Relaxed surfaces of AgNb14O36 (Immm)

Miller indices refer to the conventional cell with roughly a = 3.8 Å, b = 14.8 Å, c = 26.6 Å. A slab's termination, or an adsorbate's site, needn't be the most stable one. Unless it was free, the lattice is the bulk crystal's, which may come from another functional.

A (101) slab (2 Ag, 28 Nb and 72 O atoms, net moment 1.3 μB), relaxed in RPBE with the first 41 atoms held:
102
Lattice="14.7584 0 0 -7.3792 13.4106 0 0 0 21.9547" pbc="T T F"
O 3.089 3.903 9.47
O 11.67 3.903 9.47
O 5.907 3.96 9.478
O 8.851 3.96 9.478
O 0 4.072 9.494
Nb 4.562 5.138 9.648
Nb 10.197 5.138 9.648
O 5.978 6.737 9.88
O 8.78 6.737 9.88
O -3.076 6.961 9.912
O 3.076 6.961 9.912
Nb 7.379 7.854 10.041
O 5.974 9.789 10.321
O 8.785 9.789 10.321
O 0 9.927 10.341
O -2.971 12.861 10.765
O 2.971 12.861 10.765
Ag 7.379 12.861 10.765
O 7.379 2.385 11.19
O 1.405 2.522 11.209
O 13.353 2.522 11.209
Nb 0 4.458 11.489
O 4.303 5.35 11.618
O 10.455 5.35 11.618
O -1.401 5.574 11.651
O 1.401 5.574 11.651
Nb -2.817 7.173 11.882
Nb 2.817 7.173 11.882
O 7.379 8.24 12.036
O -4.291 8.408 12.061
O -1.472 8.351 12.052
O 1.472 8.351 12.052
O 4.291 8.408 12.061
Nb 0 9.878 12.273
Nb 5.544 9.869 12.272
Nb 9.214 9.869 12.272
O 7.379 11.067 12.445
O -4.408 11.219 12.467
O -1.437 11.168 12.46
O 1.437 11.168 12.46
O 4.408 11.219 12.467
O 7.379 2.902 7.228
O -1.343 3.271 7.412
O 1.343 3.271 7.412
O -1.401 6.125 7.592
O 1.401 6.125 7.592
Nb 0 4.823 7.757
O 4.146 6.018 7.844
O 10.613 6.018 7.844
O -4.339 8.825 7.858
O 4.339 8.825 7.858
O 7.379 11.058 7.927
Nb -2.916 7.437 8.121
Nb 2.916 7.437 8.121
O -1.429 8.89 8.062
O 1.429 8.89 8.062
O 7.379 8.645 8.32
Nb 0 10.123 8.548
Nb 5.651 10.177 8.459
Nb 9.107 10.177 8.459
O -4.528 11.59 8.511
O 4.528 11.59 8.511
O -1.486 11.677 8.479
O 1.486 11.677 8.479
O 2.986 1.039 8.69
O 11.772 1.039 8.69
O 5.891 1.066 8.878
O 8.867 1.066 8.878
Nb 7.379 2.416 8.87
Nb 1.804 2.394 9.014
Nb 12.954 2.394 9.014
Nb -2.712 13.027 9.024
Nb 2.712 13.027 9.024
O 0 1.411 9.162
Nb 7.379 2.09 12.904
O 2.851 0.777 13.034
O 11.907 0.777 13.034
Nb 1.796 2.256 13.046
Nb 12.962 2.256 13.046
Nb -2.673 12.653 13.015
Nb 2.673 12.653 13.015
O 5.97 0.716 13.103
O 8.789 0.716 13.103
O 0 3.682 13.222
O 5.906 3.542 13.411
O 8.852 3.542 13.411
Nb 4.597 4.909 13.423
Nb 10.161 4.909 13.423
O -3.197 6.407 13.598
O 3.197 6.407 13.598
Ag 7.379 12.78 13.616
O 3.053 3.57 13.678
O 11.705 3.57 13.678
O 0 1.418 13.834
Nb 7.379 7.675 13.845
O 5.952 6.237 14.011
O 8.806 6.237 14.011
O 6.036 9.07 14.049
O 8.723 9.07 14.049
O 0 9.349 14.14
O -2.928 12.284 14.671
O 2.928 12.284 14.671

A (011) slab (1 Ag, 14 Nb and 36 O atoms), relaxed in r2SCAN with the first 21 atoms held:
51
Lattice="3.796 0 0 1.898 14.9325 0 0 0 28.4921" pbc="T T F"
O 3.796 9.182 11.872
Nb 1.898 9.327 12.131
O 3.796 2.477 12.274
O 1.898 11.17 12.511
O 1.898 4.913 12.761
O 3.796 13.197 13.018
Nb 1.898 12.981 13.138
O 3.796 0.078 13.66
O 1.898 8.682 13.898
O 1.898 2.301 14.245
Nb 3.796 1.754 14.257
Nb 1.898 4.557 14.649
O 3.796 4.01 14.662
O 1.898 12.562 15.009
O 1.898 6.233 15.247
Nb 1.898 8.263 15.769
O 3.796 8.047 15.889
O 3.796 1.398 16.146
O 1.898 10.074 16.396
O 1.898 3.835 16.633
Nb 1.898 11.916 16.776
O 1.898 8.516 7.755
O 3.796 10.419 7.899
Ag 3.796 7.451 8.351
Nb 1.898 10.393 8.43
O 1.898 12.396 8.571
O 1.898 6.283 8.977
O 3.796 14.368 9.049
Nb 1.898 14.061 9.444
O 3.796 1.291 9.646
O 1.898 9.956 10.148
O 1.898 3.41 10.206
Nb 3.796 2.86 10.522
O 3.796 5.073 10.635
Nb 1.898 5.692 10.791
O 1.898 13.658 11.201
O 1.898 7.345 11.477
O 3.796 12.127 17.109
O 1.898 13.965 17.78
Nb 3.796 0.793 17.85
O 1.898 7.565 17.853
Nb 1.898 3.446 18.349
O 1.898 1.217 18.395
O 3.796 2.868 18.718
O 1.898 11.258 18.951
O 1.898 5.011 19.295
Nb 1.898 7.032 19.509
O 3.796 6.884 20.003
O 1.898 8.838 20.465
Nb 1.898 10.647 20.581
O 3.796 11.011 21.169

A (101) slab (3 Ag, 42 Nb and 108 O atoms, net moment 2.9 μB), relaxed in r2SCAN with the first 57 atoms held:
153
Lattice="14.5423 0 0 -7.2712 13.18 0 0 0 26.4739" pbc="T T F"
O -2.956 12.633 11.146
O 2.956 12.633 11.146
Ag 7.271 12.633 11.146
O 7.271 2.371 11.571
O -1.356 2.466 11.585
O 1.356 2.466 11.585
Nb 0 4.342 11.858
O 4.234 5.268 11.993
O 10.308 5.268 11.993
O -1.401 5.443 12.018
O 1.401 5.443 12.018
Nb -2.782 7.024 12.248
Nb 2.782 7.024 12.248
O 7.271 8.128 12.409
O -4.258 8.242 12.425
O -1.444 8.184 12.417
O 1.444 8.184 12.417
O 4.258 8.242 12.425
Nb 0 9.687 12.636
Nb 5.477 9.699 12.637
Nb 9.065 9.699 12.637
O 7.271 10.912 12.814
O -4.349 11.036 12.832
O -1.43 10.95 12.82
O 1.43 10.95 12.82
O 4.349 11.036 12.832
Nb -2.659 12.36 13.025
Nb 2.659 12.36 13.025
O 2.923 0.504 13.217
O 11.62 0.504 13.217
O 0 0.628 13.235
O 5.842 0.59 13.23
O 8.701 0.59 13.23
Nb 1.794 1.841 13.412
Nb 12.748 1.841 13.412
Nb 7.271 1.853 13.414
O 3.013 3.298 13.624
O 11.529 3.298 13.624
O 0 3.412 13.641
O 5.827 3.356 13.632
O 8.715 3.356 13.632
Nb 4.489 4.516 13.801
Nb 10.053 4.516 13.801
O 5.87 6.097 14.031
O 8.672 6.097 14.031
O -3.037 6.272 14.057
O 3.037 6.272 14.057
Nb 7.271 7.198 14.192
O 5.915 9.074 14.464
O 8.628 9.074 14.464
O 0 9.169 14.478
O -2.956 12.087 14.903
O 2.956 12.087 14.903
Ag 7.271 12.087 14.903
O 7.271 1.824 15.327
O 1.356 1.919 15.341
O 13.186 1.919 15.341
O -2.995 13.051 7.299
O 2.995 13.051 7.299
O -1.41 5.939 7.829
O 1.41 5.939 7.829
O -1.325 3.15 7.919
O 1.325 3.15 7.919
Nb 0 4.601 8.078
O -4.281 8.541 8.148
O 4.281 8.541 8.148
O 7.271 10.705 8.074
O 4.105 5.776 8.348
O 10.437 5.776 8.348
O -1.416 8.647 8.283
O 1.416 8.647 8.283
Nb -2.677 7.292 8.451
Nb 2.677 7.292 8.451
Ag 7.271 12.738 8.467
O 7.271 8.383 8.723
Nb 5.512 9.822 8.774
Nb 9.031 9.822 8.774
O -1.399 11.322 8.838
O 1.399 11.322 8.838
Nb 0 10.055 8.905
O -4.471 11.276 8.893
O 4.471 11.276 8.893
Nb -2.728 12.78 8.964
Nb 2.728 12.78 8.964
O 2.884 0.944 9.349
O 11.659 0.944 9.349
O 5.886 1.032 9.321
O 8.657 1.032 9.321
O 5.924 3.767 9.49
O 8.619 3.767 9.49
O 0 1.298 9.601
Nb 1.853 2.367 9.602
Nb 12.69 2.367 9.602
Nb 7.271 2.222 9.749
O 0 4.223 9.886
Nb 4.605 4.95 9.913
Nb 9.937 4.95 9.913
O 3.111 3.735 9.982
O 11.431 3.735 9.982
O -2.789 7.002 10.244
O 2.789 7.002 10.244
O 5.844 6.5 10.36
O 8.698 6.5 10.36
Nb 7.271 7.603 10.44
O 5.834 9.509 10.617
O 8.708 9.509 10.617
O 0 9.626 10.646
Nb 0 4.002 15.606
O -1.438 5.073 15.712
O 1.438 5.073 15.712
O 4.375 4.61 15.777
O 10.167 4.61 15.777
Nb -2.761 6.629 16.106
Nb 2.761 6.629 16.106
O -4.223 7.856 16.081
O 4.223 7.856 16.081
O 7.271 7.252 16.161
O -1.423 7.815 16.408
O 1.423 7.815 16.408
O 7.271 10.23 16.414
Nb 5.486 9.267 16.552
Nb 9.056 9.267 16.552
Nb -2.735 11.96 16.706
Nb 2.735 11.96 16.706
O -1.499 10.602 16.813
O 1.499 10.602 16.813
Nb 0 9.198 16.901
O -4.341 10.635 16.962
O 4.341 10.635 16.962
O 2.83 0.203 17.146
O 11.713 0.203 17.146
O 5.719 0.136 17.166
O 8.823 0.136 17.166
Nb 1.697 1.611 17.19
Nb 12.846 1.611 17.19
O 0 3.15 17.272
Nb 7.271 1.434 17.612
O 5.795 2.916 17.586
O 8.748 2.916 17.586
Nb 4.48 4.209 17.562
Nb 10.062 4.209 17.562
O -3.188 5.8 17.719
O 3.188 5.8 17.719
O 0 0.762 17.754
O 2.929 2.962 17.811
O 11.613 2.962 17.811
Nb 7.271 6.81 17.947
O 5.967 8.39 18.124
O 8.576 8.39 18.124
O 5.855 5.569 18.197
O 8.687 5.569 18.197
O 0 8.949 18.575
O 7.271 1.206 19.295

A (001) slab (1 Ag, 14 Nb and 36 O atoms, net moment 1 μB), relaxed in r2SCAN:
51
Lattice="3.796 0 0 0 14.5423 0 0 0 32.3115" pbc="T T F"
O 1.898 0 7.408
Nb 0 0 8.094
O 0 1.443 9.133
O 0 13.099 9.133
O 1.898 3.078 10.288
O 1.898 11.464 10.288
Nb 0 2.835 10.78
Nb 0 11.708 10.78
O 0 4.411 11.868
O 0 10.131 11.868
O 0 1.536 11.967
O 0 13.006 11.967
O 1.898 0 13.123
O 1.898 5.849 13.274
O 1.898 8.693 13.274
Nb 0 0 13.435
Nb 0 5.442 13.508
Nb 0 9.101 13.508
O 0 7.271 14.604
O 0 1.382 14.729
O 0 13.16 14.729
O 0 4.248 14.799
O 0 10.294 14.799
Nb 0 2.617 16.156
O 1.898 2.885 16.156
Ag 1.898 7.271 16.156
O 1.898 11.657 16.156
Nb 0 11.925 16.156
O 0 4.248 17.513
O 0 10.294 17.513
O 0 1.382 17.582
O 0 13.16 17.582
O 0 7.271 17.707
Nb 0 5.442 18.803
Nb 0 9.101 18.803
Nb 0 0 18.877
O 1.898 5.849 19.037
O 1.898 8.693 19.037
O 1.898 0 19.188
O 0 1.536 20.344
O 0 13.006 20.344
O 0 4.411 20.443
O 0 10.131 20.443
Nb 0 2.835 21.531
Nb 0 11.708 21.531
O 1.898 3.078 22.024
O 1.898 11.464 22.024
O 0 1.443 23.178
O 0 13.099 23.178
Nb 0 0 24.217
O 1.898 0 24.903

A (114) slab (4 Ag, 56 Nb and 144 O atoms, net moment 2.9 μB), relaxed in r2SCAN with the first 76 atoms held:
204
Lattice="15.0296 0 0 -5.5973 14.969 0 0 0 27.554" pbc="T T F"
Nb 5.3 13.028 11.502
O 11.756 1.843 11.639
O 1.501 3.164 11.562
Nb -3.531 9.891 11.592
O 6.077 4.934 11.678
O 0.425 8.143 11.792
O 9.863 11.267 11.877
O -0.479 13.031 12.023
O 4.12 14.463 11.956
O 4.242 2.659 12.098
Nb 10.42 3.405 12.119
Nb 4.341 6.54 12.063
Nb 8.289 0.749 12.235
Ag 6.556 9.562 12.177
O 14.468 1.495 12.255
O -1.438 6.092 12.33
Nb 8.771 12.584 12.291
O 8.992 4.661 12.398
O 3.249 7.857 12.477
O -2.342 10.98 12.561
O 6.953 2.312 12.715
O 7.035 14.189 12.676
O 2.179 0.99 12.792
Nb 1.614 9.232 12.762
Nb 7.812 6.095 12.852
Nb 5.597 3.455 12.953
O 11.715 4.261 12.988
O 6.077 7.385 13.059
O 10.731 9.027 13.126
O 0.425 10.626 13.19
Nb 0.774 2.716 13.343
O -5.078 13.716 13.282
O 9.694 2.114 13.425
O 5.244 12.382 13.372
Nb -0.959 11.915 13.502
O -0.52 3.903 13.624
O 4.285 5.275 13.585
O 8.905 7.132 13.763
O 3.249 10.189 13.791
O -2.356 13.418 13.93
O 7.869 12.046 13.969
O 8.057 0.238 14.129
Nb -1.918 5.406 14.052
O 6.91 4.938 14.182
Nb -3.65 14.605 14.211
O 2.202 3.605 14.272
O 11.729 6.695 14.364
O 1.422 8.294 14.428
O 6.077 9.935 14.495
O 0.439 13.06 14.566
Nb 6.556 13.866 14.601
Nb 4.341 11.226 14.702
O 10.798 0.04 14.839
O 0.542 1.361 14.762
Nb 10.54 8.089 14.792
O 5.118 3.132 14.878
O -0.534 6.341 14.993
O 8.905 9.464 15.077
O -1.438 11.229 15.224
O 3.161 12.66 15.156
O 3.283 0.856 15.299
Nb 9.462 1.603 15.319
Nb 3.382 4.737 15.263
Ag 5.597 7.759 15.377
Nb 1.733 13.915 15.435
O 12.633 4.289 15.531
Nb 7.812 10.781 15.491
O 7.912 14.662 15.456
O 8.034 2.858 15.598
O 2.29 6.054 15.677
O -3.301 9.177 15.762
O 5.994 0.509 15.915
O 6.077 12.387 15.876
Nb 0.655 7.43 15.962
O -4.377 14.157 15.992
Nb 6.854 4.293 16.052
O 3.804 3.123 6.555
O 5.264 8.013 7.312
O 0.052 1.113 7.539
O -1.822 10.792 7.513
O 10.184 3.958 7.8
O 5.001 13.33 7.764
O 12.839 3.832 7.91
O 8.05 1.901 7.973
O 7.893 14.018 8.037
Nb 3.907 3.789 8.124
O -4.303 13.198 8.203
Nb -0.894 2.561 8.348
O 8.823 9.364 8.302
O 1.52 10.222 8.264
O 10.815 1.276 8.373
Nb 6.052 14.541 8.367
O 2.521 5.049 8.469
Nb -0.356 9.865 8.545
O 5.565 4.583 8.625
Nb -2.776 12.002 8.614
O 7.265 6.905 8.681
Nb 11.38 5.036 8.809
O 10.251 6.608 8.775
O 5.991 0.005 8.857
Nb 9.328 2.542 8.872
Nb -5.433 14.565 8.872
O -0.574 8.119 9.02
Nb 5.474 8.393 8.959
O 0.39 3.477 9.135
O 4.244 9.815 9.135
O -1.542 13.115 9.241
Nb 8.965 7.917 9.432
Ag 8.028 10.937 9.525
O 13.55 1.266 9.584
O 3.214 2.723 9.56
O 8.143 4.212 9.565
Nb 2.693 10.978 9.589
O -2.166 6.016 9.651
O 1.607 12.543 9.709
Nb 6.841 5.401 9.763
O 1.456 0.56 9.925
O -3.549 10.973 9.888
O -0.684 10.692 10.019
O 7.039 9.144 10.082
Nb 0.183 13.844 10.119
Nb 1.744 4.604 10.189
O 10.904 4.054 10.287
O 5.063 6.998 10.264
O 6.174 14.251 10.257
O 0.527 5.888 10.42
O 4.225 12.07 10.45
O 8.877 13.858 10.642
O 9.97 8.78 10.671
O 4.179 0.234 10.81
Nb -1.059 7.1 10.789
O 9.094 1.994 10.866
Nb 2.887 1.4 10.995
O 7.984 6.724 11.028
O -2.333 8.545 11.108
O 2.278 10.118 11.095
O 3.181 5.328 11.171
O 7.051 11.812 11.329
Nb 13.106 0.699 11.437
O 1.401 14.848 11.379
Nb 4.644 1.653 16.117
O 10.753 2.473 16.175
O 5.102 5.509 16.225
O -0.543 8.776 16.446
O 8.972 11.993 16.383
O 9.875 7.202 16.459
O 4.169 10.596 16.526
Nb -0.166 0.951 16.559
O 8.656 0.358 16.688
O 13.572 2.118 16.744
Nb -1.817 10.221 16.765
O 3.276 3.463 16.912
O 2.183 8.54 16.883
O 7.928 5.251 17.104
O -3.403 11.433 17.134
O 5.979 3.07 17.297
O 7.09 10.323 17.29
O 1.249 13.266 17.267
Nb 11.97 3.476 17.435
Nb -4.62 12.717 17.365
O -2.192 6.629 17.535
O 5.114 8.177 17.472
O 1.265 1.791 17.629
O 0.673 6.348 17.666
O 10.546 4.778 17.845
Nb 5.313 11.92 17.791
O -0.71 11.304 17.903
O 4.2 1.086 17.97
Nb 9.46 6.342 17.965
Ag 4.125 6.383 18.029
O 4.011 13.109 17.989
O 8.939 14.598 17.994
Nb 3.188 9.404 18.122
O -1.334 4.206 18.313
O 7.909 7.506 18.419
O -3.266 13.844 18.419
O -2.302 9.202 18.534
Nb 6.68 8.928 18.595
O 11.76 2.347 18.697
Nb 2.556 2.755 18.682
Nb 0.774 12.285 18.745
Nb 2.825 14.779 18.682
O 1.902 10.712 18.779
Nb -0.1 5.319 18.94
O 4.888 10.416 18.873
O 6.588 12.738 18.929
Nb -2.52 7.455 19.009
O 9.632 12.272 19.085
O 6.936 1.076 19.181
Nb 6.101 2.78 19.187
Nb -1.982 14.76 19.206
O 10.633 7.099 19.29
O 3.331 7.957 19.252
O 1.427 4.123 19.351
Nb 8.246 13.532 19.43
O 4.26 3.303 19.517
O 9.701 0.45 19.581
O -0.686 13.489 19.644
O 7.153 3.991 19.79
O 1.97 13.363 19.754
O 2.669 1.238 20.015
O -1.054 6.529 20.041
O 6.889 9.308 20.242
O 8.349 14.198 20.999

A (013) slab (2 Ag, 28 Nb and 72 O atoms, net moment 1.8 μB), relaxed in r2SCAN with the first 49 atoms held:
102
Lattice="3.796 0 0 1.898 25.4153 0 0 0 30.4083" pbc="T T F"
O 3.796 25.361 11.895
Nb 3.796 9.946 11.981
O 1.898 16.764 11.962
Nb 1.898 24.803 11.975
O 3.796 8.173 12.217
O 1.898 6.197 12.333
O 1.898 23.141 12.556
Nb 1.898 21.004 12.837
Nb 3.796 6.168 12.88
O 1.898 12.932 12.86
O 3.796 21.259 12.99
O 3.796 4.27 13.179
O 1.898 2.274 13.287
O 1.898 19.218 13.429
O 3.796 10.578 13.656
Nb 3.796 2.467 13.817
Nb 1.898 17.336 13.791
O 3.796 0.298 13.948
O 3.796 17.209 14.003
O 1.898 15.317 14.354
O 3.796 6.714 14.573
Nb 1.898 13.567 14.674
O 1.898 21.768 14.853
O 3.796 13.1 14.958
Ag 3.796 24.963 15.204
O 1.898 11.411 15.451
O 3.796 2.743 15.555
Nb 3.796 10.943 15.735
O 1.898 17.796 15.836
O 3.796 9.193 16.055
O 1.898 7.301 16.405
O 1.898 24.212 16.46
Nb 3.796 7.174 16.617
Nb 1.898 22.043 16.592
O 1.898 13.933 16.753
O 3.796 5.292 16.979
O 3.796 22.236 17.121
O 1.898 20.241 17.23
O 1.898 3.251 17.419
O 3.796 11.578 17.549
Nb 1.898 18.342 17.529
Nb 3.796 3.506 17.571
O 3.796 1.369 17.852
O 3.796 18.313 18.075
O 1.898 16.338 18.191
O 3.796 7.746 18.447
Nb 1.898 14.564 18.427
Nb 1.898 25.123 18.433
O 3.796 24.565 18.513
O 1.898 9.841 7.432
O 3.796 24.092 7.728
Ag 3.796 11.438 7.77
O 1.898 5.254 8.257
O 1.898 22.04 8.332
Nb 1.898 23.822 8.286
O 3.796 20.12 8.672
Nb 1.898 9.512 9.192
O 1.898 11.839 9.189
Nb 1.898 20.064 9.175
O 1.898 1.248 9.302
O 1.898 18.229 9.358
O 1.898 7.722 9.481
O 3.796 16.333 9.719
O 3.796 9.747 9.766
Nb 1.898 5.715 9.899
O 1.898 24.279 10.03
Nb 1.898 16.362 10.185
O 1.898 14.458 10.289
O 3.796 5.841 10.547
O 1.898 3.8 10.602
Nb 1.898 2.01 10.856
Nb 1.898 12.648 10.914
O 1.898 20.65 10.913
O 3.796 12.186 11.127
O 1.898 10.34 11.422
O 3.796 1.627 11.496
O 3.796 14.153 18.881
O 1.898 22.822 18.915
O 1.898 12.342 19.249
O 3.796 3.868 19.487
Nb 3.796 11.915 19.517
Nb 3.796 22.448 19.574
O 1.898 18.652 19.735
O 3.796 20.664 19.961
O 3.796 10.083 20.123
Nb 3.796 8.193 20.219
Nb 3.796 18.59 20.333
O 3.796 0.206 20.372
O 1.898 8.188 20.675
O 1.898 14.828 20.69
O 3.796 16.85 20.893
O 3.796 6.292 21.037
O 3.796 12.815 21.138
O 3.796 23.262 21.093
Nb 3.796 4.475 21.226
Nb 3.796 14.826 21.384
O 1.898 4.394 21.731
Nb 3.796 0.693 22.118
O 3.796 2.464 22.054
O 3.796 19.274 22.065
O 1.898 0.413 22.673
O 3.796 14.947 23.072

A (012) slab (3 Ag, 42 Nb and 108 O atoms, net moment 2.9 μB), relaxed in r2SCAN with the first 78 atoms held:
153
Lattice="3.796 0 0 0 39.0686 0 0 0 31.2547" pbc="T T F"
O 0 17.902 11.652
O 0 13.869 11.839
O 1.898 19.863 11.916
Nb 1.898 21.649 12.023
O 1.898 11.803 12.111
O 1.898 15.848 12.114
O 1.898 7.757 12.245
Nb 1.898 17.769 12.183
Nb 1.898 13.957 12.396
O 1.898 3.671 12.451
O 1.898 38.772 12.613
O 0 36.309 12.945
O 0 32.376 13.094
Ag 0 10.826 13.2
O 0 28.345 13.306
O 0 24.412 13.455
O 1.898 21.949 13.787
O 1.898 17.982 13.949
Nb 1.898 7.695 14.004
Nb 1.898 3.883 14.217
O 1.898 13.895 14.155
O 1.898 5.804 14.286
O 1.898 9.849 14.289
Nb 1.898 0.003 14.377
O 1.898 1.789 14.484
O 0 7.783 14.561
O 0 3.75 14.748
Nb 0 36.233 14.855
O 1.898 36.796 14.883
O 0 38.629 14.871
Nb 0 32.34 14.975
O 0 34.491 15.107
Nb 0 28.557 15.211
O 0 30.474 15.215
O 1.898 32.561 15.174
Nb 0 24.689 15.357
O 0 26.468 15.377
O 1.898 28.392 15.395
O 1.898 24.176 15.547
O 0 22.424 15.708
O 0 18.207 15.86
O 1.898 20.132 15.877
Nb 1.898 21.911 15.898
O 1.898 16.126 16.04
Nb 1.898 18.042 16.044
O 1.898 12.108 16.148
O 0 14.039 16.081
Nb 1.898 14.26 16.28
O 1.898 7.971 16.384
O 0 9.803 16.372
Nb 1.898 10.366 16.4
O 1.898 3.78 16.507
O 1.898 38.816 16.694
O 0 5.742 16.771
Nb 0 7.528 16.878
O 0 1.727 16.968
Nb 0 3.647 17.038
O 0 36.75 16.965
O 0 32.704 17.1
O 0 28.618 17.306
Nb 0 38.904 17.251
O 0 24.651 17.468
O 1.898 22.188 17.799
O 1.898 18.254 17.949
Ag 1.898 35.773 18.055
O 1.898 14.224 18.161
O 1.898 10.291 18.31
O 0 7.828 18.642
O 0 3.86 18.804
Nb 0 32.642 18.859
O 0 38.843 19.01
Nb 0 28.831 19.072
O 0 30.751 19.141
O 0 34.796 19.144
Nb 0 24.95 19.232
O 0 26.737 19.339
O 1.898 32.731 19.416
O 1.898 28.698 19.602
O 0 17.708 7.482
O 0 22.432 7.568
O 0 13.724 7.655
O 1.898 7.545 8.212
Ag 1.898 23.906 8.242
O 1.898 38.529 8.533
O 0 19.919 9.121
Nb 0 17.846 9.181
Nb 0 21.724 9.219
Nb 0 14.033 9.325
O 0 15.846 9.519
O 0 24.057 9.643
O 0 11.705 9.796
O 1.898 17.879 9.839
O 1.898 21.856 9.817
Nb 1.898 7.386 9.936
O 1.898 13.52 9.933
O 0 3.447 10.13
O 1.898 5.384 10.164
O 0 7.59 10.225
O 1.898 9.589 10.214
Nb 1.898 38.773 10.215
O 1.898 1.577 10.335
Nb 1.898 11.345 10.285
Nb 1.898 3.567 10.512
O 0 38.098 10.56
O 1.898 36.407 10.668
O 1.898 32.327 10.781
O 0 34.283 10.844
O 1.898 28.393 11.015
O 0 30.352 11.085
Nb 0 36.104 11.127
O 0 26.439 11.233
Nb 0 32.22 11.247
O 0 22.133 11.539
Nb 0 24.56 11.499
Nb 0 28.364 11.485
O 1.898 24.04 11.598
O 0 22.565 19.609
O 1.898 24.452 19.593
Nb 1.898 18.287 19.777
Nb 1.898 22.09 19.8
Nb 1.898 14.408 20.013
O 1.898 20.177 20.043
Nb 1.898 10.491 20.135
O 1.898 16.245 20.169
O 0 18.2 20.226
O 1.898 12.289 20.417
O 0 14.255 20.474
O 0 10.155 20.597
Nb 0 3.962 20.744
O 1.898 8.473 20.707
O 0 5.93 20.9
Nb 0 7.82 21.047
Nb 0 35.222 20.982
O 0 36.975 21.048
O 1.898 38.964 21.048
O 0 2.121 21.07
O 1.898 4.054 21.136
Nb 0 0.142 21.302
O 0 28.715 21.295
O 0 33.001 21.304
O 1.898 22.703 21.543
O 0 24.761 21.491
O 1.898 34.847 21.456
Nb 1.898 28.545 21.877
O 1.898 30.65 21.884
Nb 1.898 32.481 21.935
O 1.898 26.72 22.079
Nb 1.898 24.649 22.172
O 0 8.023 22.733
O 0 39.046 23.033
O 1.898 32.886 23.583
O 1.898 28.893 23.698
O 1.898 24.429 23.847

A (101) slab (3 Ag, 42 Nb and 108 O atoms, net moment 3 μB), relaxed in r2SCAN with the first 51 atoms held:
153
Lattice="14.5423 0 0 -7.2712 13.18 0 0 0 25.6248" pbc="T T F"
O 7.271 2.371 11.146
O -1.356 2.466 11.16
O 1.356 2.466 11.16
Nb 0 4.342 11.433
O 4.234 5.268 11.568
O 10.308 5.268 11.568
O -1.401 5.443 11.594
O 1.401 5.443 11.594
Nb -2.782 7.024 11.824
Nb 2.782 7.024 11.824
O 7.271 8.128 11.984
O -4.258 8.242 12.001
O -1.444 8.184 11.992
O 1.444 8.184 11.992
O 4.258 8.242 12.001
Nb 0 9.687 12.211
Nb 5.477 9.699 12.213
Nb 9.065 9.699 12.213
O 7.271 10.912 12.389
O -4.349 11.036 12.407
O -1.43 10.95 12.395
O 1.43 10.95 12.395
O 4.349 11.036 12.407
Nb -2.659 12.36 12.6
Nb 2.659 12.36 12.6
O 2.923 0.504 12.793
O 11.62 0.504 12.793
O 0 0.628 12.811
O 5.842 0.59 12.805
O 8.701 0.59 12.805
Nb 1.794 1.841 12.987
Nb 12.748 1.841 12.987
Nb 7.271 1.853 12.989
O 3.013 3.298 13.199
O 11.529 3.298 13.199
O 0 3.412 13.216
O 5.827 3.356 13.208
O 8.715 3.356 13.208
Nb 4.489 4.516 13.377
Nb 10.053 4.516 13.377
O 5.87 6.097 13.607
O 8.672 6.097 13.607
O -3.037 6.272 13.632
O 3.037 6.272 13.632
Nb 7.271 7.198 13.767
O 5.915 9.074 14.04
O 8.628 9.074 14.04
O 0 9.169 14.054
O -2.956 12.087 14.478
O 2.956 12.087 14.478
Ag 7.271 12.087 14.478
O 7.271 2.591 7.208
O -1.403 5.957 7.405
O 1.403 5.957 7.405
O -1.308 3.115 7.522
O 1.308 3.115 7.522
Nb 0 4.703 7.676
O -4.299 8.548 7.724
O 4.299 8.548 7.724
O 7.271 10.724 7.792
O 4.038 5.77 7.924
O 10.505 5.77 7.924
O -1.4 8.662 7.885
O 1.4 8.662 7.885
Nb -2.793 7.296 8.032
Nb 2.793 7.296 8.032
O -1.452 11.358 8.241
O 1.452 11.358 8.241
O 7.271 8.352 8.316
Nb 5.559 9.9 8.349
Nb 8.983 9.9 8.349
O -4.411 11.305 8.312
O 4.411 11.305 8.312
Nb 0 9.963 8.414
O 2.956 0.869 8.692
O 11.587 0.869 8.692
O 5.774 0.87 8.839
O 8.768 0.87 8.839
Nb -2.72 12.678 8.834
Nb 2.72 12.678 8.834
Nb 7.271 2.275 8.88
Nb 1.798 2.239 9.088
Nb 12.744 2.239 9.088
O 0 1.296 9.228
O 5.823 3.717 9.25
O 8.72 3.717 9.25
O 3.048 3.675 9.544
O 11.494 3.675 9.544
O 0 4.317 9.464
Nb 4.508 4.888 9.552
Nb 10.034 4.888 9.552
O -2.823 7.028 9.827
O 2.823 7.028 9.827
O 5.832 6.462 9.899
O 8.711 6.462 9.899
Nb 7.271 7.533 9.996
O 5.799 9.594 10.183
O 8.744 9.594 10.183
O 0 9.744 10.191
O -2.914 12.4 10.587
O 2.914 12.4 10.587
Ag 7.271 12.763 10.878
O 7.271 1.928 14.996
O 1.437 2.022 15
O 13.106 2.022 15
Nb 0 3.942 15.183
O -1.429 5.035 15.265
O 1.429 5.035 15.265
O 4.469 4.554 15.38
O 10.073 4.554 15.38
O -4.187 7.778 15.65
O 4.187 7.778 15.65
Nb -2.689 6.582 15.715
Nb 2.689 6.582 15.715
O 7.271 7.311 15.742
Nb 5.435 9.168 16.042
Nb 9.108 9.168 16.042
Nb 0 9.311 15.96
O -1.372 7.774 16.095
O 1.372 7.774 16.095
O 7.271 10.162 16.083
O -1.41 10.561 16.236
O 1.41 10.561 16.236
O -4.402 10.587 16.285
O 4.402 10.587 16.285
O 2.806 0.253 16.731
O 11.736 0.253 16.731
Nb 7.271 1.499 16.729
Nb -2.779 12.011 16.659
Nb 2.779 12.011 16.659
O 5.863 0.23 16.797
O 8.679 0.23 16.797
Nb 1.747 1.713 16.847
Nb 12.796 1.713 16.847
O 0 3.142 16.896
Nb 4.594 4.255 17.177
Nb 9.949 4.255 17.177
Ag 7.271 11.954 17.16
O 5.842 2.885 17.345
O 8.7 2.885 17.345
O -3.158 5.748 17.292
O 3.158 5.748 17.292
O 0 0.822 17.55
O 2.967 2.984 17.471
O 11.575 2.984 17.471
Nb 7.271 6.94 17.554
O 5.938 8.348 17.73
O 8.605 8.348 17.73
O 5.859 5.574 17.8
O 8.683 5.574 17.8
O 0 9.692 17.989
O -2.974 11.637 18.314
O 2.974 11.637 18.314
